Relaxed crystal structures

VTc (Pm-3m), relaxed in revTPSS:
{"group": "Pm-3m", "cell": {"a": 2.996}, "sites": [["V", "1a", 0, 0, 0], ["Tc", "1b", 0.5, 0.5, 0.5]]}
